Relaxed surfaces of Pd5S2 (C2/c)

Miller indices refer to the conventional cell with roughly a = 13.7 Å, b = 5.8 Å, c = 5.5 Å, beta = 97.5°. A slab's termination, or an adsorbate's site, needn't be the most stable one. Unless it was free, the lattice is the bulk crystal's, which may come from another functional.

A (100) slab (40 Pd and 16 S atoms), relaxed in RPBE with the first 28 atoms held:
56
Lattice="8.1339 0 0 0.4591 8.121 0 0 0 27.8503" pbc="T T F"
Pd 4.155 1.041 10.951
Pd 1.104 2.001 10.951
Pd 0.318 5.101 10.951
Pd 5.401 6.061 10.951
S 2.357 0.214 12.312
S 2.031 3.749 12.312
S 6.654 4.274 12.312
S 6.328 7.81 12.312
Pd 6.761 1.939 12.572
Pd 4.357 3.51 12.572
Pd 2.924 6 12.572
Pd 0.519 7.571 12.572
Pd 4.432 0.786 13.925
Pd 1.343 1.711 13.925
Pd 0.594 4.846 13.925
Pd 5.64 5.771 13.925
Pd 7.147 0.557 15.278
Pd 5.715 3.047 15.278
Pd 3.31 4.617 15.278
Pd 1.877 7.107 15.278
S 3.418 2.282 15.538
S 8.04 2.807 15.538
S 7.714 6.343 15.538
S 4.203 6.868 15.538
Pd 4.671 0.495 16.899
Pd 1.62 1.455 16.899
Pd 0.833 4.556 16.899
Pd 5.916 5.516 16.899
S 0.654 5.541 6.957
Pd 0.941 7.688 7.783
Pd 2.786 5.721 7.852
Pd 0.842 3.76 8.465
Pd 7.078 5.838 8.546
Pd 2.571 1.467 8.578
Pd 4.803 7.465 8.598
S 0.207 1.602 8.74
S 4.893 1.584 8.693
S 4.848 5.083 8.737
Pd 6.882 0.226 10.067
Pd 5.988 3.247 10.084
Pd 3.09 4.208 10.162
Pd 2.31 7.284 10.212
Pd 3.924 3.333 17.638
Pd 3.144 6.409 17.688
Pd 7.027 2.27 17.784
Pd 8.38 7.37 17.767
S 5.568 0.895 19.11
S 1.386 5.534 19.113
S 0.881 0.912 19.157
Pd 3.204 1.029 19.272
Pd 1.431 3.152 19.253
Pd 7.29 4.779 19.304
Pd 5.392 6.857 19.385
Pd 3.448 4.896 19.999
Pd 5.293 2.929 20.067
S 5.58 5.076 20.893

A (100) slab with O added as an adsorbate (1 O, 40 Pd and 16 S atoms), relaxed in RPBE with the first 30 atoms held:
57
Lattice="8.1339 0 0 0.4591 8.121 0 0 0 27.8503" pbc="T T F"
S 0.654 5.541 5.707
Pd 0.941 7.688 6.533
Pd 2.786 5.721 6.602
Pd 0.842 3.76 7.215
Pd 2.571 1.467 7.328
Pd 7.078 5.838 7.296
Pd 4.803 7.465 7.348
S 4.893 1.584 7.443
S 0.207 1.602 7.49
S 4.848 5.083 7.487
Pd 6.882 0.226 8.817
Pd 5.988 3.247 8.834
Pd 3.09 4.208 8.912
Pd 2.31 7.284 8.962
Pd 4.155 1.041 9.701
Pd 1.104 2.001 9.701
Pd 0.318 5.101 9.701
Pd 5.401 6.061 9.701
S 2.357 0.214 11.062
S 2.031 3.749 11.062
S 6.654 4.274 11.062
S 6.328 7.81 11.062
Pd 6.761 1.939 11.322
Pd 4.357 3.51 11.322
Pd 2.924 6 11.322
Pd 0.519 7.571 11.322
Pd 4.432 0.786 12.675
Pd 1.343 1.711 12.675
Pd 0.594 4.846 12.675
Pd 5.64 5.771 12.675
Pd 5.736 3.038 13.949
Pd 3.275 4.609 13.924
Pd 1.85 7.102 13.958
Pd 7.162 0.499 14.058
S 3.458 2.261 14.332
S 7.666 6.264 14.299
S 8.081 2.748 14.37
S 4.182 6.788 14.384
Pd 1.574 1.382 15.56
Pd 5.767 5.44 15.631
Pd 4.782 0.491 15.722
Pd 0.852 4.629 15.729
Pd 3.739 3.333 16.36
Pd 7.013 2.429 16.456
Pd 3.011 6.707 16.454
S 6.019 0.733 17.807
S 1.271 5.803 17.802
Pd 0.272 0.104 17.887
Pd 3.206 0.961 18.037
Pd 1.268 3.005 18.005
Pd 7.272 4.805 18.069
Pd 5.332 6.865 18.156
Pd 5.269 2.783 18.634
Pd 3.257 4.858 18.623
S 1.501 1.296 19.388
S 5.399 4.933 19.493
O 1.459 1.249 20.871

A (100) slab with O added as an adsorbate (1 O, 40 Pd and 16 S atoms), relaxed in RPBE with the first 30 atoms held:
57
Lattice="8.1339 0 0 0.4591 8.121 0 0 0 27.8503" pbc="T T F"
S 0.654 5.541 5.707
Pd 0.941 7.688 6.533
Pd 2.786 5.721 6.602
Pd 0.842 3.76 7.215
Pd 2.571 1.467 7.328
Pd 7.078 5.838 7.296
Pd 4.803 7.465 7.348
S 4.893 1.584 7.443
S 0.207 1.602 7.49
S 4.848 5.083 7.487
Pd 6.882 0.226 8.817
Pd 5.988 3.247 8.834
Pd 3.09 4.208 8.912
Pd 2.31 7.284 8.962
Pd 4.155 1.041 9.701
Pd 1.104 2.001 9.701
Pd 0.318 5.101 9.701
Pd 5.401 6.061 9.701
S 2.357 0.214 11.062
S 2.031 3.749 11.062
S 6.654 4.274 11.062
S 6.328 7.81 11.062
Pd 6.761 1.939 11.322
Pd 4.357 3.51 11.322
Pd 2.924 6 11.322
Pd 0.519 7.571 11.322
Pd 4.432 0.786 12.675
Pd 1.343 1.711 12.675
Pd 0.594 4.846 12.675
Pd 5.64 5.771 12.675
Pd 3.28 4.625 13.924
Pd 1.912 7.143 13.922
Pd 7.159 0.527 13.99
Pd 5.728 3.016 14.054
S 8.034 2.774 14.333
S 7.762 6.334 14.342
S 4.228 6.828 14.283
S 3.454 2.344 14.352
Pd 4.84 0.373 15.645
Pd 1.633 1.432 15.586
Pd 0.803 4.591 15.633
Pd 5.894 5.497 15.597
Pd 3.941 3.39 16.419
Pd 3.186 6.368 16.371
Pd 7.058 2.267 16.537
Pd 8.452 7.377 16.482
S 5.481 0.999 17.839
S 1.448 5.558 17.808
Pd 3.148 0.941 17.883
S 0.811 0.963 17.912
Pd 1.491 3.193 17.955
Pd 7.288 4.733 18.063
Pd 5.411 6.856 18.13
Pd 3.421 5.12 18.839
Pd 5.344 2.951 18.866
S 6.214 5.624 19.817
O 5.028 4.607 20.262

A (100) slab (40 Pd and 16 S atoms), relaxed in RPBE with the first 30 atoms held:
56
Lattice="8.1339 0 0 0.4591 8.121 0 0 0 27.8503" pbc="T T F"
S 0.654 5.541 5.707
Pd 0.941 7.688 6.533
Pd 2.786 5.721 6.602
Pd 0.842 3.76 7.215
Pd 2.571 1.467 7.328
Pd 7.078 5.838 7.296
Pd 4.803 7.465 7.348
S 4.893 1.584 7.443
S 0.207 1.602 7.49
S 4.848 5.083 7.487
Pd 6.882 0.226 8.817
Pd 5.988 3.247 8.834
Pd 3.09 4.208 8.912
Pd 2.31 7.284 8.962
Pd 4.155 1.041 9.701
Pd 1.104 2.001 9.701
Pd 0.318 5.101 9.701
Pd 5.401 6.061 9.701
S 2.357 0.214 11.062
S 2.031 3.749 11.062
S 6.654 4.274 11.062
S 6.328 7.81 11.062
Pd 6.761 1.939 11.322
Pd 4.357 3.51 11.322
Pd 2.924 6 11.322
Pd 0.519 7.571 11.322
Pd 4.432 0.786 12.675
Pd 1.343 1.711 12.675
Pd 0.594 4.846 12.675
Pd 5.64 5.771 12.675
Pd 3.276 4.604 13.909
Pd 1.934 7.124 13.908
Pd 7.174 0.496 13.964
Pd 5.737 3.008 13.986
S 3.446 2.311 14.31
S 8.031 2.753 14.345
S 7.764 6.306 14.372
S 4.23 6.772 14.356
Pd 4.877 0.353 15.635
Pd 1.67 1.34 15.566
Pd 0.836 4.579 15.612
Pd 5.863 5.438 15.577
Pd 3.93 3.315 16.342
Pd 3.107 6.346 16.416
Pd 7.061 2.214 16.499
Pd 8.44 7.372 16.487
S 0.994 0.839 17.903
S 5.672 0.783 17.879
Pd 3.298 0.982 17.926
Pd 1.448 3.09 17.91
S 1.386 5.483 17.928
Pd 7.297 4.722 18.002
Pd 5.379 6.766 18.106
Pd 5.335 2.859 18.745
Pd 3.467 4.806 18.725
S 5.597 4.987 19.611

A (100) slab with O2H added as an adsorbate (1 H, 2 O, 40 Pd and 16 S atoms), relaxed in RPBE with the first 30 atoms held:
59
Lattice="8.1339 0 0 0.4591 8.121 0 0 0 27.8503" pbc="T T F"
S 0.654 5.541 5.707
Pd 0.941 7.688 6.533
Pd 2.786 5.721 6.602
Pd 0.842 3.76 7.215
Pd 2.571 1.467 7.328
Pd 7.078 5.838 7.296
Pd 4.803 7.465 7.348
S 4.893 1.584 7.443
S 0.207 1.602 7.49
S 4.848 5.083 7.487
Pd 6.882 0.226 8.817
Pd 5.988 3.247 8.834
Pd 3.09 4.208 8.912
Pd 2.31 7.284 8.962
Pd 4.155 1.041 9.701
Pd 1.104 2.001 9.701
Pd 0.318 5.101 9.701
Pd 5.401 6.061 9.701
S 2.357 0.214 11.062
S 2.031 3.749 11.062
S 6.654 4.274 11.062
S 6.328 7.81 11.062
Pd 6.761 1.939 11.322
Pd 4.357 3.51 11.322
Pd 2.924 6 11.322
Pd 0.519 7.571 11.322
Pd 4.432 0.786 12.675
Pd 1.343 1.711 12.675
Pd 0.594 4.846 12.675
Pd 5.64 5.771 12.675
Pd 3.289 4.579 13.911
Pd 7.14 0.517 13.973
Pd 5.725 3.05 13.995
Pd 1.972 7.103 13.965
S 3.384 2.264 14.204
S 8.014 2.734 14.344
S 7.764 6.297 14.364
S 4.282 6.667 14.555
Pd 4.648 0.545 15.587
Pd 1.67 1.383 15.608
Pd 0.862 4.548 15.552
Pd 5.993 5.372 15.747
Pd 3.879 3.245 16.363
Pd 8.431 7.392 16.389
Pd 7.035 2.359 16.53
Pd 3.129 6.088 16.561
S 5.094 1.686 17.731
S 0.668 0.919 17.787
Pd 1.479 3.097 17.944
Pd 6.027 7.465 17.971
Pd 2.963 0.618 18.065
Pd 7.881 5.249 18.116
S 2.015 5.254 18.403
Pd 5.479 3.921 18.486
Pd 3.919 6.053 19.43
S 6.208 5.799 19.637
O 3.415 7.946 20.259
O 2.134 7.999 20.961
H 2.452 7.984 21.886

A (100) slab with O2H added as an adsorbate (1 H, 2 O, 40 Pd and 16 S atoms), relaxed in RPBE with the first 30 atoms held:
59
Lattice="8.1339 0 0 0.4591 8.121 0 0 0 27.8503" pbc="T T F"
S 0.654 5.541 5.707
Pd 0.941 7.688 6.533
Pd 2.786 5.721 6.602
Pd 0.842 3.76 7.215
Pd 2.571 1.467 7.328
Pd 7.078 5.838 7.296
Pd 4.803 7.465 7.348
S 4.893 1.584 7.443
S 0.207 1.602 7.49
S 4.848 5.083 7.487
Pd 6.882 0.226 8.817
Pd 5.988 3.247 8.834
Pd 3.09 4.208 8.912
Pd 2.31 7.284 8.962
Pd 4.155 1.041 9.701
Pd 1.104 2.001 9.701
Pd 0.318 5.101 9.701
Pd 5.401 6.061 9.701
S 2.357 0.214 11.062
S 2.031 3.749 11.062
S 6.654 4.274 11.062
S 6.328 7.81 11.062
Pd 6.761 1.939 11.322
Pd 4.357 3.51 11.322
Pd 2.924 6 11.322
Pd 0.519 7.571 11.322
Pd 4.432 0.786 12.675
Pd 1.343 1.711 12.675
Pd 0.594 4.846 12.675
Pd 5.64 5.771 12.675
Pd 3.288 4.583 13.903
Pd 7.165 0.518 13.955
Pd 5.718 3.06 13.983
Pd 1.978 7.085 14.034
S 3.345 2.252 14.173
S 7.997 2.763 14.338
S 7.8 6.31 14.385
S 4.296 6.644 14.597
Pd 4.725 0.542 15.528
Pd 1.573 1.431 15.582
Pd 0.872 4.561 15.578
Pd 6.019 5.37 15.75
Pd 3.84 3.196 16.308
Pd 8.389 7.427 16.429
Pd 7.009 2.396 16.542
Pd 3.2 6.073 16.647
S 5.066 1.717 17.736
S 0.657 0.961 17.839
Pd 2.957 0.641 17.929
Pd 1.512 3.144 17.984
Pd 5.916 7.458 17.951
Pd 7.792 5.238 18.116
Pd 5.338 4.033 18.406
S 1.923 5.353 18.439
Pd 3.753 6.256 19.495
S 6.088 5.856 19.623
O 3.389 6.912 21.382
O 3.457 5.88 22.362
H 4.36 6 22.723

A (100) slab with O2H added as an adsorbate (1 H, 2 O, 40 Pd and 16 S atoms), relaxed in RPBE with the first 30 atoms held:
59
Lattice="8.1339 0 0 0.4591 8.121 0 0 0 27.8503" pbc="T T F"
S 0.654 5.541 5.707
Pd 0.941 7.688 6.533
Pd 2.786 5.721 6.602
Pd 0.842 3.76 7.215
Pd 2.571 1.467 7.328
Pd 7.078 5.838 7.296
Pd 4.803 7.465 7.348
S 4.893 1.584 7.443
S 0.207 1.602 7.49
S 4.848 5.083 7.487
Pd 6.882 0.226 8.817
Pd 5.988 3.247 8.834
Pd 3.09 4.208 8.912
Pd 2.31 7.284 8.962
Pd 4.155 1.041 9.701
Pd 1.104 2.001 9.701
Pd 0.318 5.101 9.701
Pd 5.401 6.061 9.701
S 2.357 0.214 11.062
S 2.031 3.749 11.062
S 6.654 4.274 11.062
S 6.328 7.81 11.062
Pd 6.761 1.939 11.322
Pd 4.357 3.51 11.322
Pd 2.924 6 11.322
Pd 0.519 7.571 11.322
Pd 4.432 0.786 12.675
Pd 1.343 1.711 12.675
Pd 0.594 4.846 12.675
Pd 5.64 5.771 12.675
Pd 7.167 0.52 13.949
Pd 3.287 4.579 13.905
Pd 5.714 3.061 13.986
Pd 1.978 7.08 14.04
S 3.337 2.247 14.166
S 7.994 2.768 14.342
S 7.804 6.313 14.373
S 4.294 6.64 14.608
Pd 4.734 0.531 15.53
Pd 1.563 1.427 15.58
Pd 0.869 4.568 15.587
Pd 6.038 5.378 15.74
Pd 3.831 3.173 16.312
Pd 8.362 7.425 16.429
Pd 6.994 2.386 16.54
Pd 3.202 6.056 16.652
S 0.647 0.955 17.825
S 5.064 1.724 17.755
Pd 2.947 0.624 17.92
Pd 1.504 3.13 17.981
Pd 5.895 7.45 17.967
Pd 7.816 5.26 18.153
Pd 5.329 4.104 18.353
S 1.942 5.329 18.446
Pd 3.764 6.263 19.528
S 6.096 5.857 19.639
O 3.101 6.72 21.39
H 2.94 0.37 21.978
O 3.93 7.671 22.054

A (100) slab (40 Pd and 16 S atoms), relaxed in RPBE with the first 30 atoms held:
56
Lattice="8.1339 0 0 0.4591 8.121 0 0 0 27.8503" pbc="T T F"
S 0.654 5.541 5.707
Pd 0.941 7.688 6.533
Pd 2.786 5.721 6.602
Pd 0.842 3.76 7.215
Pd 2.571 1.467 7.328
Pd 7.078 5.838 7.296
Pd 4.803 7.465 7.348
S 4.893 1.584 7.443
S 0.207 1.602 7.49
S 4.848 5.083 7.487
Pd 6.882 0.226 8.817
Pd 5.988 3.247 8.834
Pd 3.09 4.208 8.912
Pd 2.31 7.284 8.962
Pd 4.155 1.041 9.701
Pd 1.104 2.001 9.701
Pd 0.318 5.101 9.701
Pd 5.401 6.061 9.701
S 2.357 0.214 11.062
S 2.031 3.749 11.062
S 6.654 4.274 11.062
S 6.328 7.81 11.062
Pd 6.761 1.939 11.322
Pd 4.357 3.51 11.322
Pd 2.924 6 11.322
Pd 0.519 7.571 11.322
Pd 4.432 0.786 12.675
Pd 1.343 1.711 12.675
Pd 0.594 4.846 12.675
Pd 5.64 5.771 12.675
Pd 3.284 4.578 13.922
Pd 7.161 0.511 13.958
Pd 5.723 3.057 13.983
Pd 1.968 7.11 13.956
S 3.391 2.26 14.225
S 8.001 2.732 14.334
S 7.771 6.292 14.387
S 4.277 6.684 14.526
Pd 4.733 0.527 15.552
Pd 1.633 1.39 15.583
Pd 0.844 4.518 15.566
Pd 5.965 5.4 15.754
Pd 3.912 3.222 16.37
Pd 8.424 7.408 16.402
Pd 7.03 2.406 16.525
Pd 3.096 6.095 16.505
S 5.117 1.682 17.746
S 0.743 0.858 17.864
Pd 3.036 0.589 17.965
Pd 1.492 3.065 17.958
Pd 6.071 7.52 18.027
Pd 7.841 5.221 18.124
S 1.976 5.265 18.366
Pd 5.483 3.851 18.554
Pd 3.902 6.13 19.217
S 6.161 5.808 19.638

A (100) slab (40 Pd and 16 S atoms), relaxed in r2SCAN with the first 20 atoms held:
56
Lattice="8.0041 0 0 0.4824 7.9895 0 0 0 27.6266" pbc="T T F"
S 2.297 0.249 12.235
S 1.976 3.714 12.235
S 6.54 4.244 12.235
S 6.219 7.709 12.235
Pd 6.646 1.932 12.486
Pd 4.277 3.469 12.486
Pd 2.885 5.927 12.486
Pd 0.516 7.464 12.486
Pd 4.321 0.826 13.813
Pd 1.278 1.728 13.813
Pd 0.561 4.821 13.813
Pd 5.521 5.723 13.813
Pd 6.957 0.622 15.141
Pd 5.566 3.08 15.141
Pd 3.196 4.617 15.141
Pd 1.805 7.075 15.141
S 3.302 2.306 15.392
S 7.867 2.835 15.392
S 7.546 6.3 15.392
S 4.106 6.829 15.392
S 0.6 5.571 6.994
Pd 2.679 5.762 7.92
Pd 0.821 7.672 7.855
Pd 0.802 3.798 8.46
Pd 2.347 1.501 8.612
S 4.607 1.663 8.633
Pd 6.922 5.801 8.581
S 7.954 1.725 8.734
S 4.727 5.041 8.701
Pd 4.687 7.421 8.701
Pd 5.949 3.181 9.966
Pd 6.686 0.195 10.079
Pd 3.039 4.114 10.095
Pd 2.239 7.259 10.196
Pd 4.036 1.193 10.934
Pd 0.862 2.114 10.886
Pd 0.354 5.1 10.94
Pd 5.309 5.904 10.929
Pd 4.737 0.441 16.74
Pd 1.564 1.362 16.693
Pd 0.773 4.64 16.698
Pd 5.728 5.443 16.686
Pd 3.843 3.285 17.43
Pd 6.918 2.359 17.547
Pd 3.043 6.43 17.532
Pd 8.137 7.363 17.661
S 5.649 0.829 18.893
Pd 1.395 3.123 18.925
S 1.355 5.503 18.926
S 0.993 0.892 18.993
Pd 3.253 1.053 19.015
Pd 7.164 4.743 19.046
Pd 5.279 6.746 19.166
Pd 3.403 4.782 19.707
Pd 5.26 2.872 19.772
S 5.482 4.973 20.633

A (100) slab (20 Pd and 8 S atoms), relaxed in r2SCAN with the first 12 atoms held:
28
Lattice="5.4865 0 0 0 5.8278 0 0 0 26.2988" pbc="T T F"
Pd 4.751 2.138 10.882
Pd 2.007 3.69 10.882
S 1.393 1.843 12.235
S 4.137 3.985 12.235
Pd 3.149 0.336 12.486
Pd 0.406 5.492 12.486
Pd 5.104 2.115 13.813
Pd 2.361 3.713 13.813
Pd 1.573 0.336 15.141
Pd 4.316 5.492 15.141
S 3.328 1.843 15.392
S 0.585 3.985 15.392
Pd 1.231 0.537 7.394
Pd 3.974 5.291 7.394
Pd 3.124 2.529 8.369
Pd 0.381 3.299 8.369
S 4.913 1.162 8.636
S 2.17 4.666 8.636
Pd 1.746 0.725 10.133
Pd 4.489 5.102 10.133
Pd 5.326 2.006 16.642
Pd 2.582 3.821 16.642
Pd 3.518 0.334 18.067
Pd 0.775 5.494 18.067
Pd 1.58 2.455 18.768
Pd 4.323 3.373 18.768
S 5.174 1.293 19.365
S 2.431 4.535 19.365

A (20-1) slab (30 Pd and 12 S atoms), relaxed in r2SCAN:
42
Lattice="5.8278 0 0 -2.9139 8.0473 0 0 0 26.8353" pbc="T T F"
S 1.314 4.42 7.099
Pd -0.357 5.948 7.432
Pd 1.102 2.184 7.73
S -1.505 7.908 7.67
Pd 3.559 0.821 7.872
Pd 3.41 3.967 7.913
Pd 2.42 6.626 8.209
S 4.856 2.497 8.876
Pd 0.491 4.329 9.577
Pd -0.649 7.347 9.881
Pd 2.776 2.297 10.141
Pd 5.221 0.457 10.275
S 1.455 6.334 10.309
Pd 3.464 5.15 10.495
S 1.124 1.556 11.635
Pd -0.784 2.974 11.931
Pd 0.236 5.729 12.11
Pd 3.264 0.704 12.398
Pd -2.117 7.281 12.445
Pd 2.102 3.511 12.595
S 3.932 4.941 12.852
S 4.81 0.04 13.983
Pd 0.812 1.47 14.24
Pd -0.35 4.277 14.437
Pd 2.117 5.747 14.39
Pd -0.236 7.3 14.725
Pd 3.698 2.007 14.905
S 1.79 3.425 15.2
Pd 2.364 7.878 16.34
S -1.455 6.694 16.526
Pd 3.52 4.524 16.56
Pd 0.138 2.684 16.694
Pd 0.649 5.681 16.955
Pd 2.423 0.652 17.258
S 3.886 2.484 17.959
Pd 3.408 6.402 18.627
Pd 5.332 1.014 18.922
Pd -0.645 4.16 18.964
Pd 1.812 2.797 19.105
S 1.505 5.12 19.165
Pd 0.357 7.08 19.403
S 1.599 0.561 19.736

A (31-1) slab (40 Pd and 16 S atoms), relaxed in r2SCAN with the first 24 atoms held:
56
Lattice="8.0041 0 0 0.9612 8.5045 0 0 0 26.6478" pbc="T T F"
Pd 3.894 5.566 11.007
Pd 7.118 3.398 11.165
Pd 3.402 1.518 11.403
S 4.818 3.442 11.513
S 3.344 7.867 11.585
S 1.378 3.114 11.928
S 7.909 7.539 12
Pd 0.359 0.958 12.111
Pd 5.608 7.583 12.348
Pd 0.828 5.415 12.506
Pd 5.727 1.874 13.094
Pd 5.822 4.836 13.239
Pd 3.143 3.668 13.409
Pd 3.238 6.63 13.554
Pd 8.137 3.089 14.142
Pd 3.358 0.921 14.3
Pd 8.607 7.546 14.537
S 1.057 0.966 14.647
S 7.588 5.39 14.72
S 5.621 0.638 15.063
S 4.148 5.062 15.135
Pd 5.563 6.987 15.245
Pd 1.847 5.107 15.483
Pd 5.071 2.939 15.641
Pd 1.71 3.544 7.487
S 2.332 1.391 7.724
Pd 2.661 7.739 7.768
S 1.512 5.787 8.02
Pd 7.854 7.591 8.115
S 5.955 6.128 8.243
S 6.186 1.535 8.254
Pd 3.876 5.169 8.28
Pd 6.456 3.848 8.533
Pd 4.06 2.376 8.787
Pd 0.376 1.57 9.032
Pd 4.805 7.755 9.49
Pd 1.477 4.461 9.985
Pd 1.556 7.383 10.241
Pd 6.045 0.67 10.404
Pd 6.955 6.05 10.36
Pd 2.921 7.834 16.244
Pd 2.011 2.455 16.288
Pd 7.409 1.121 16.407
Pd 7.488 4.044 16.663
Pd 4.16 0.749 17.158
Pd 8.589 6.934 17.616
Pd 4.906 6.128 17.861
Pd 2.51 4.656 18.115
S 3.01 2.376 18.405
Pd 5.089 3.336 18.368
S 2.779 6.97 18.394
Pd 1.112 0.913 18.533
S 7.453 2.717 18.628
Pd 6.304 0.765 18.88
S 6.633 7.114 18.924
Pd 7.255 4.96 19.161

A (310) slab (30 Pd and 12 S atoms), relaxed in r2SCAN:
42
Lattice="5.4865 0 0 -0.9891 10.9977 0 0 0 24.7067" pbc="T T F"
S 3.895 1.644 7.209
Pd 2.098 10.519 7.402
Pd 0.499 0.639 8.023
S 1.874 8.226 7.987
Pd 2.212 3.008 8.112
Pd 4.926 3.387 8.368
Pd 2.931 6.262 8.934
S 1.076 4.789 9.03
Pd 3.697 9.083 9.22
Pd 0.211 7.074 9.279
Pd 3.582 1.097 9.646
Pd 0.972 9.707 9.76
S -0.823 10.984 10.196
Pd 0.912 2.187 10.551
Pd 3.388 3.986 10.701
S 4.19 6.183 10.937
Pd 0.75 4.911 11.369
Pd 2.347 7.6 11.368
S 3.016 1.899 11.758
Pd -0.386 8.286 11.836
Pd 3.137 10.454 11.868
Pd 1.361 0.544 12.839
Pd 4.883 2.711 12.871
S 1.482 9.099 12.948
Pd 2.151 3.398 13.339
Pd 3.747 6.087 13.337
S 0.308 4.815 13.77
Pd 1.109 7.012 14.006
Pd 3.585 8.81 14.156
S 5.32 0.014 14.51
Pd 3.526 1.291 14.947
Pd 0.915 9.901 15.061
Pd 4.287 3.924 15.428
Pd 0.8 1.915 15.487
S 3.421 6.209 15.677
Pd 1.566 4.736 15.773
Pd -0.428 7.611 16.339
Pd 2.285 7.99 16.595
S 2.624 2.772 16.72
Pd 3.999 10.359 16.684
Pd 2.4 0.478 17.304
S 0.603 9.354 17.497
